Relaxed crystal structures

ZnAu2O4 (I41/a), relaxed in r2SCAN:
{"group": "I4_1/a", "origin": 2, "cell": {"a": 5.664, "c": 10.441}, "sites": [["Zn", "4a", 0, 0.25, 0.125], ["Au", "8d", 0, 0, 0.5], ["O", "16f", 0.1948, 0.443, 0.3411]]}

PdAu2O4 (I41/a), relaxed in r2SCAN:
{"group": "I4_1/a", "origin": 2, "cell": {"a": 5.682, "c": 10.985}, "sites": [["Pd", "4a", 0, 0.25, 0.125], ["Au", "8d", 0, 0, 0.5], ["O", "16f", 0.2135, 0.4581, 0.3546]]}

ZnAu2O4 (C2/c), relaxed in r2SCAN:
{"group": "I2/a", "cell": {"a": 5.72, "b": 10.412, "c": 5.636, "beta": 93.14}, "sites": [["Zn", "4e", 0.25, 0.1544, 0], ["Au", "4b", 0, 0.5, 0], ["Au", "4c", 0.75, 0.25, 0.25], ["O", "8f", 0.4404, 0.3374, 0.1834], ["O", "8f", 0.4545, 0.5939, 0.305]]}

ZnAu2O4 (P21/c), relaxed in r2SCAN:
{"group": "P2_1/c", "cell": {"a": 3.347, "b": 9.48, "c": 5.432, "beta": 92.24}, "sites": [["Zn", "2a", 0, 0, 0], ["Au", "4e", 0.3121, 0.3602, 0.0529], ["O", "4e", 0.4948, 0.0319, 0.2522], ["O", "4e", 0.0707, 0.2, 0.8643]]}
